Relaxed surfaces of K2Sr14Ge3Te9 (P2)

Miller indices refer to the conventional cell with roughly a = 10.0 Å, b = 9.8 Å, c = 9.8 Å, beta = 90.3°. A slab's termination, or an adsorbate's site, needn't be the most stable one. Unless it was free, the lattice is the bulk crystal's, which may come from another functional.

A (010) slab (6 Ge, 4 K, 28 Sr and 18 Te atoms), relaxed in r2SCAN+rVV10 with the first 31 atoms held:
56
Lattice="9.841 0 0 -0.1573 9.9104 0 0 0 35.2973" pbc="T T F"
Ge 4.842 4.955 12.277
Sr 5.433 1.819 12.919
Sr 4.251 8.091 12.919
Ge 2.394 1.182 13.549
Ge 7.29 8.728 13.549
Sr 9.189 1.683 14.185
Sr 0.495 8.227 14.185
Te -0.079 4.955 14.549
Sr 3.13 4.138 15.087
Sr 6.553 5.773 15.087
Te 6.09 2.546 16.077
Te 3.593 7.364 16.077
Sr 3.082 0.682 16.54
Sr 6.601 9.229 16.54
Te 0 0 17.381
K 9.121 3.328 17.649
K 0.563 6.582 17.649
Te 2.542 3.604 18.401
Te 7.142 6.306 18.401
Sr 5.663 3.275 19.311
Sr 4.021 6.635 19.311
Te 4.921 0 19.592
Sr 1.797 0.678 20.393
Sr 7.886 9.233 20.393
Te 8.593 2.54 20.893
Te 1.09 7.371 20.893
Sr 1.838 4.172 21.624
Sr 7.845 5.738 21.624
Ge 4.842 4.955 22.145
Sr 5.433 1.819 22.787
Sr 4.251 8.091 22.787
K 0.064 5.285 7.735
Te 2.699 3.589 8.6
Te 6.97 6.307 8.59
Sr 5.751 3.269 9.442
Sr 3.959 6.61 9.496
Te 4.755 9.905 9.965
Sr 1.895 0.776 10.508
Sr 7.772 9.134 10.516
Te 0.953 7.436 10.806
Te 8.707 2.461 10.859
Sr 1.841 4.218 11.705
Sr 7.834 5.671 11.698
Ge 2.43 1.176 23.387
Ge 7.303 8.711 23.388
Sr 9.289 1.667 24.018
Sr 0.431 8.138 24.179
Te 9.705 4.901 24.596
Sr 6.478 5.757 24.83
Sr 3.125 4.206 24.898
Te 3.879 7.334 26.141
Te 5.736 2.626 26.232
Sr 6.641 9.407 26.238
Sr 3.003 0.511 26.271
Te 9.791 0.194 27.086
K 8.794 3.372 27.735

A (100) slab (12 Ge, 8 K, 56 Sr and 36 Te atoms), relaxed in r2SCAN+rVV10:
112
Lattice="9.841 0 0 0 19.7373 0 0 0 35.3809" pbc="T T F"
Te 9.503 18.796 7.533
Sr 8.593 12.084 7.99
Sr 8.31 1.761 8.616
Sr 6.596 18.061 8.578
Sr 6.477 8.259 8.704
K 0.779 15.736 8.842
K 0.506 5.738 9.13
Te 7.382 14.976 9.056
Te 7.167 4.868 9.154
Sr 4.509 13.719 9.609
Sr 4.134 4.147 9.655
Ge 6.409 11.109 9.682
Te 1.365 12.288 10.012
Te 1.361 2.469 10.126
Te 3.476 7.259 10.099
Te 3.705 17.103 10.1
Sr 0.478 18.953 10.766
Sr 0.234 9.187 10.94
Sr 4.15 0.482 11.184
Sr 3.93 10.299 11.264
Ge 7.289 0.006 11.398
Ge 7.039 9.673 11.775
Sr 7.819 12.794 11.81
Sr 7.858 2.992 12.035
Sr 6.659 16.69 12.002
Sr 6.578 6.675 12.112
Te 9.75 15.877 12.571
Te 9.687 5.982 12.689
Te 4.766 3.777 12.831
Te 4.767 13.694 12.835
Sr 1.569 12.897 13.347
Sr 2.963 16.685 13.339
Sr 1.62 2.98 13.402
Sr 2.89 6.858 13.405
Ge 2.32 19.694 13.88
Ge 2.179 9.841 13.96
Sr 9.13 19.067 14.308
Sr 8.996 9.2 14.442
Sr 5.343 0.623 14.647
Sr 5.27 10.484 14.644
Te 8.423 12.369 15.214
Te 5.99 17.202 15.239
Te 8.447 2.465 15.257
Te 5.922 7.309 15.324
Sr 5.54 13.988 16.005
K 8.998 15.616 15.957
Sr 5.52 4.089 16.072
K 8.967 5.732 16.064
Te 2.374 4.984 16.349
Te 2.387 14.85 16.313
Sr 2.988 18.145 16.832
Sr 1.697 1.765 16.936
Sr 2.932 8.279 16.908
Sr 1.646 11.63 16.873
Te 9.633 18.708 17.641
Ge 4.707 1.252 17.684
Te 9.577 8.84 17.74
Ge 4.662 11.121 17.697
Sr 7.672 11.633 18.445
Sr 7.723 1.762 18.508
Sr 6.381 8.276 18.549
Sr 6.437 18.148 18.473
Te 6.995 14.853 19.032
Te 6.982 4.981 19.068
Sr 3.849 13.958 19.309
K 0.402 15.6 19.317
Sr 3.829 4.119 19.376
K 0.371 5.747 19.424
Te 3.379 7.333 20.141
Te 0.922 12.333 20.124
Te 3.447 17.178 20.057
Te 0.946 2.5 20.167
Sr 4.099 0.616 20.737
Sr 4.026 10.492 20.734
Sr 0.373 19.068 20.939
Sr 0.239 9.199 21.073
Ge 7.19 19.71 21.42
Ge 7.049 9.826 21.501
Sr 7.8 3.028 22.034
Sr 6.406 6.816 22.042
Sr 7.749 12.849 21.979
Sr 6.479 16.726 21.976
Te 4.602 3.825 22.545
Te 4.603 13.645 22.55
Te 9.523 15.85 22.692
Te 9.461 6.008 22.81
Sr 1.511 12.86 23.346
Sr 2.791 16.544 23.269
Sr 2.71 6.821 23.379
Sr 1.55 2.925 23.571
Ge 2.33 19.541 23.606
Ge 2.08 9.875 23.983
Sr 5.439 0.43 24.117
Sr 5.219 10.35 24.197
Sr 9.135 19.056 24.441
Sr 8.891 9.084 24.615
Te 5.664 7.234 25.281
Te 8.008 12.338 25.255
Te 5.893 17.128 25.282
Te 8.004 2.419 25.369
Ge 2.96 1.24 25.699
Sr 5.236 14.016 25.726
Sr 4.86 3.85 25.772
Te 2.202 14.737 26.227
Te 1.987 5.107 26.325
K 8.863 15.607 26.251
K 8.59 5.868 26.539
Sr 2.892 18.128 26.677
Sr 2.773 8.193 26.803
Sr 1.059 11.63 26.765
Sr 0.776 2.215 27.391
Te 9.707 8.927 27.848

A (010) slab (6 Ge, 4 K, 28 Sr and 18 Te atoms), relaxed in r2SCAN+rVV10 with the first 31 atoms held:
56
Lattice="9.841 0 0 -0.1573 9.9104 0 0 0 35.0299" pbc="T T F"
Ge 4.842 4.955 12.277
Sr 5.433 1.819 12.919
Sr 4.251 8.091 12.919
Ge 2.394 1.182 13.549
Ge 7.29 8.728 13.549
Sr 9.189 1.683 14.185
Sr 0.495 8.227 14.185
Te -0.079 4.955 14.549
Sr 3.13 4.138 15.087
Sr 6.553 5.773 15.087
Te 6.09 2.546 16.077
Te 3.593 7.364 16.077
Sr 3.082 0.682 16.54
Sr 6.601 9.229 16.54
Te 0 0 17.381
K 9.121 3.328 17.649
K 0.563 6.582 17.649
Te 2.542 3.604 18.401
Te 7.142 6.306 18.401
Sr 5.663 3.275 19.311
Sr 4.021 6.635 19.311
Te 4.921 0 19.592
Sr 1.797 0.678 20.393
Sr 7.886 9.233 20.393
Te 8.593 2.54 20.893
Te 1.09 7.371 20.893
Sr 1.838 4.172 21.624
Sr 7.845 5.738 21.624
Ge 4.842 4.955 22.145
Sr 5.433 1.819 22.787
Sr 4.251 8.091 22.787
K 9.193 3.117 7.62
K 0.49 6.793 7.62
Te 2.515 3.904 8.449
Te 7.169 6.006 8.449
Sr 5.537 3.264 9.526
Sr 4.147 6.647 9.526
Te 4.921 0 9.833
Sr 1.888 0.756 10.573
Sr 7.795 9.155 10.573
Te 8.644 2.438 10.895
Te 1.039 7.472 10.895
Sr 1.82 4.257 11.704
Sr 7.864 5.653 11.704
Ge 2.409 1.23 23.325
Ge 7.274 8.68 23.325
Sr 9.265 1.746 24.158
Sr 0.419 8.164 24.158
Te -0.079 4.955 24.38
Sr 3.104 4.249 24.955
Sr 6.58 5.661 24.955
Te 5.746 2.568 26.074
Te 3.938 7.342 26.074
Sr 3.013 0.506 26.257
Sr 6.67 9.404 26.257
Te 0 0 26.938

A (001) slab (6 Ge, 4 K, 28 Sr and 18 Te atoms), relaxed in r2SCAN+rVV10 with the first 31 atoms held:
56
Lattice="9.8686 0 0 0 9.9117 0 0 0 34.6997" pbc="T T F"
Te 2.571 2.762 12.157
Sr 5.805 3.497 12.573
Sr 9.281 2.045 12.826
Te 6.085 0.234 13.367
Ge 8.639 5.19 13.367
Sr 9.281 8.335 13.909
Sr 5.805 6.883 14.162
Te 2.571 7.619 14.577
Sr 1.581 4.4 15.092
Sr 3.034 0.945 15.194
Te 4.894 3.876 15.689
Ge 0.043 1.457 15.875
Sr 8.117 4.455 16.383
Sr 6.887 0.962 16.479
Te 7.387 7.665 17.08
K 4.142 6.885 17.62
Sr 0.678 8.531 17.661
Te 3.875 0.312 18.287
Te 1.042 5.268 18.287
Sr 0.678 2.006 18.913
K 4.142 3.651 18.954
Te 7.387 2.872 19.494
Sr 6.887 9.575 20.095
Sr 8.117 6.081 20.191
Ge 0.043 9.08 20.699
Te 4.894 6.66 20.885
Sr 3.034 9.591 21.38
Sr 1.581 6.136 21.483
Te 2.571 2.918 21.997
Sr 5.805 3.654 22.412
Sr 9.281 2.201 22.665
K 4.684 7.09 7.467
Sr 0.777 8.178 8.09
Te 3.461 0.21 8.286
Te 1.296 5.088 8.428
K 4.344 3.461 8.827
Sr 0.755 1.968 9.313
Te 7.487 2.759 9.809
Sr 6.887 9.564 10.169
Sr 8.196 5.897 10.386
Te 4.968 6.581 10.909
Ge 9.859 8.947 10.876
Sr 3.061 9.434 11.502
Sr 1.695 5.937 11.625
Te 6.091 0.404 23.167
Ge 8.673 5.321 23.169
Sr 9.229 8.409 23.858
Sr 5.651 7.116 24.142
Te 2.532 7.889 24.354
Sr 1.732 4.73 24.936
Sr 2.827 1.171 25.061
Ge 9.842 2.278 25.69
Te 4.891 3.79 25.675
Sr 7.084 1.08 26.233
Sr 7.973 4.811 26.163
Te 7.461 7.916 26.703

A (121) slab (9 Ge, 6 K, 42 Sr and 27 Te atoms), relaxed in r2SCAN+rVV10 with the first 31 atoms held:
84
Lattice="14.0778 0 0 -0.0992 17.0109 0 0 0 27.5378" pbc="T T F"
Sr 0.69 2.454 11.619
Sr 5.273 9.593 11.72
K 2.854 6.616 11.799
Sr 0.799 11.143 11.944
Sr 2.578 15.277 11.939
Sr 8.798 4.004 12.299
Sr 8.638 16.887 12.347
Sr 8.805 8.592 12.433
Sr 8.621 12.609 12.411
Te 6.356 6.464 12.831
Te 11.404 10.765 12.828
Ge 6.121 15.061 12.867
Te 11.545 2.251 12.979
K 4.234 3.998 13.664
Sr 13.388 16.556 13.691
Te 2.632 0.896 13.944
Te 0.732 5.022 13.858
Te 2.674 9.257 13.902
Sr 4.411 12.584 13.857
Sr 13.278 8.298 13.971
Ge 0.868 13.532 13.956
Te 10.534 14.876 14.226
Te 10.583 6.434 14.314
Ge 7.039 10.737 14.385
Te 7.088 2.33 14.523
Sr 5.28 16.691 15.378
Sr 5.457 8.259 15.509
Sr 12.43 12.443 15.512
Sr 7.679 13.822 15.638
Sr 12.361 3.951 15.739
K 9.943 0.973 15.818
K 10.032 12.391 7.759
Sr 7.504 0.088 8.123
Sr 10.246 3.98 8.212
Sr 1.488 1.314 8.384
Te 4.25 16.161 8.544
Sr 1.887 9.786 8.601
Sr 1.444 14.285 8.617
Sr 1.392 5.51 8.661
Te 4.13 7.577 8.707
Te 13.401 11.882 8.659
Ge 13.231 3.444 8.926
K 11.211 9.375 9.544
Sr 6.28 5.215 9.661
Te 9.443 15.024 9.668
Sr 11.613 0.887 9.857
Ge 8.093 2.325 9.89
Te 7.808 10.765 9.859
Te 9.48 6.464 9.987
Sr 6.14 13.8 10.029
Te 3.474 3.45 10.135
Te 3.41 12.092 10.318
Ge 0.074 16.363 10.429
Te 0.043 7.979 10.539
Sr 12.377 13.901 11.313
Sr 5.348 1.04 11.366
Sr 12.328 5.325 11.358
Sr 7.884 5.457 15.888
Sr 9.71 9.745 15.87
Sr 1.819 6.871 16.32
Sr 1.605 15.372 16.542
Sr 1.656 11.217 16.624
Sr 1.882 2.91 16.778
Te 13.338 0.838 16.88
Te 4.622 4.975 16.91
Ge 13.087 9.288 16.965
Te 4.45 13.402 17.035
Ge 7.974 7.964 17.68
Sr 6.57 2.37 17.822
Sr 6.582 10.764 17.772
Sr 11.066 6.828 17.893
Te 9.463 12.374 17.935
Te 7.739 16.383 17.88
Te 9.693 3.657 18.019
K 11.148 15.345 18.147
Ge 14.017 5.175 18.171
Te 3.717 0.713 18.307
Te 3.529 9.057 18.394
Te -0.053 13.44 18.518
Sr 12.044 11.093 19.143
Sr 5.762 6.89 19.245
Sr 12.571 2.893 19.315
Sr 5.233 15.315 19.32
Sr 0.541 7.878 19.38

A (10-1) slab (12 Ge, 8 K, 56 Sr and 36 Te atoms), relaxed in r2SCAN+rVV10:
112
Lattice="13.8561 0 0 0 19.7373 0 0 0 29.6374" pbc="T T F"
Te 3.718 13.508 7.811
Te 10.518 18.693 7.753
K 11.663 15.459 8.053
K 11.906 5.594 8.225
Te 12.538 12.218 8.666
Sr 5.165 0.378 8.822
Te 12.954 2.602 8.781
Te 5.878 7.361 8.781
Te 6.096 17.132 8.82
Sr 4.815 10.512 8.887
Sr 2.932 16.512 9.402
Sr 9.908 1.63 9.522
Sr 13.18 19.171 9.513
Sr 6.506 4.263 9.586
Sr 6.303 14.052 9.594
Sr 2.721 6.963 9.675
Sr 13.214 9.34 9.83
Sr 9.616 11.665 9.974
Sr 1.589 12.77 10.01
Sr 8.807 18.058 10.338
Sr 1.71 2.861 10.502
Te 9.539 5.072 10.52
Ge 2.648 19.617 10.453
Ge 2.429 9.784 10.707
Te 9.524 14.809 10.692
Sr 8.458 8.275 10.762
Te 0.043 15.854 11.008
Ge 7.073 1.417 11.058
Te 13.806 6.11 11.14
Ge 6.845 11.11 11.301
Te 4.307 4.929 11.884
Sr 5.249 18.007 11.963
Sr 12.134 3.036 12.063
Sr 5.05 8.291 12.098
Ge 11.188 9.828 12.146
Sr 12.181 12.891 12.096
Te 4.381 14.838 12.105
Ge 11.449 19.723 12.19
Sr 4.351 1.702 12.753
Sr 4.102 11.67 12.923
Sr 11.273 16.729 12.915
Sr 0.784 19.034 12.859
Sr 7.629 4.129 13.036
Sr 11.162 6.848 12.992
Sr 7.526 13.974 13.119
Sr 0.635 9.196 13.154
Sr 8.835 0.63 13.671
Te 0.989 2.47 13.937
Te 7.721 7.307 13.948
Te 7.855 17.218 13.907
K 1.85 5.744 14.037
Sr 8.704 10.485 14.023
K 1.811 15.558 14.003
Te 0.839 12.327 14.157
Te 3.533 18.692 14.726
Te 10.423 3.8 14.795
Te 10.412 13.669 14.842
Te 3.446 8.823 14.911
Te 6.139 2.458 15.48
Sr 12.13 0.617 15.614
K 5.167 5.689 15.635
K 5.129 15.613 15.6
Te 12.979 7.35 15.73
Te 5.99 12.339 15.7
Te 13.114 17.176 15.69
Sr 12 10.498 15.966
Sr 13.309 4.106 16.518
Sr 6.344 19.064 16.483
Sr 13.206 13.998 16.602
Sr 9.673 16.717 16.645
Sr 2.876 1.802 16.715
Sr 9.562 6.86 16.722
Sr 6.195 9.166 16.779
Sr 2.628 11.571 16.884
Ge 9.386 9.855 17.448
Sr 8.654 3.023 17.541
Te 2.597 4.969 17.532
Sr 1.929 18.16 17.539
Ge 9.646 19.696 17.491
Sr 8.701 12.905 17.574
Sr 1.73 8.138 17.675
Te 2.672 14.797 17.753
Ge 0.133 1.241 18.336
Te 7.029 15.978 18.498
Te 6.935 5.986 18.629
Ge 13.761 11.285 18.579
Te 11.311 4.94 18.945
Sr 12.376 18.144 18.875
Ge 4.55 19.653 18.931
Sr 5.269 12.729 19.135
Te 11.296 14.941 19.118
Ge 4.33 9.748 19.184
Sr 12.028 8.189 19.299
Sr 5.39 2.901 19.627
Sr 11.219 1.797 19.663
Sr 7.621 19.209 19.808
Sr 0.676 4.184 20.044
Sr 4.257 16.832 19.962
Sr 7.654 9.302 20.125
Sr 10.927 11.499 20.115
Sr 0.472 14.132 20.052
Sr 4.047 6.643 20.235
Sr 2.163 0.643 20.75
Te 0.882 7.263 20.818
Sr 1.813 10.246 20.816
Te 7.88 12.471 20.857
Te 1.101 17.23 20.856
Te 8.297 2.35 20.972
K 8.929 15.463 21.412
K 9.172 5.59 21.585
Te 3.26 3.639 21.827
Te 10.317 8.825 21.885
